Relaxed point defects in Ca3Pd2 (R-3)

Each is one defect in a periodic cell, named by the atoms that it adds and removes. Nearby atoms may have rearranged, and its site needn't be the most stable one. Unless it was free, the lattice is the bulk crystal's, which may come from another functional.

One interstitial H atom (Ca9HPd6), relaxed in r2SCAN with the lattice free:
16
Lattice="4.4453 2.5665 -11.1039 -4.4453 2.5665 -11.1038 0 0 16.6558" pbc="T T T"
Ca 1.144 3.301 -12.388
Pd 1.931 3.074 -9.461
Pd -1.687 3.244 -7.186
Ca 0.999 1.967 -6.836
Ca -2.278 2.676 -4.259
Pd 0.801 2.762 -3.909
Pd -0.852 2.422 -1.634
Ca 2.227 2.508 -1.285
Ca -0.025 0.025 0.004
Ca -1.049 3.217 1.293
Pd 1.637 1.94 1.643
Ca -0.025 0.025 3.413
Pd -1.982 2.11 3.917
Ca -1.194 1.883 6.845
H -0.025 0.026 8.332
Ca -0.025 0.026 13.251
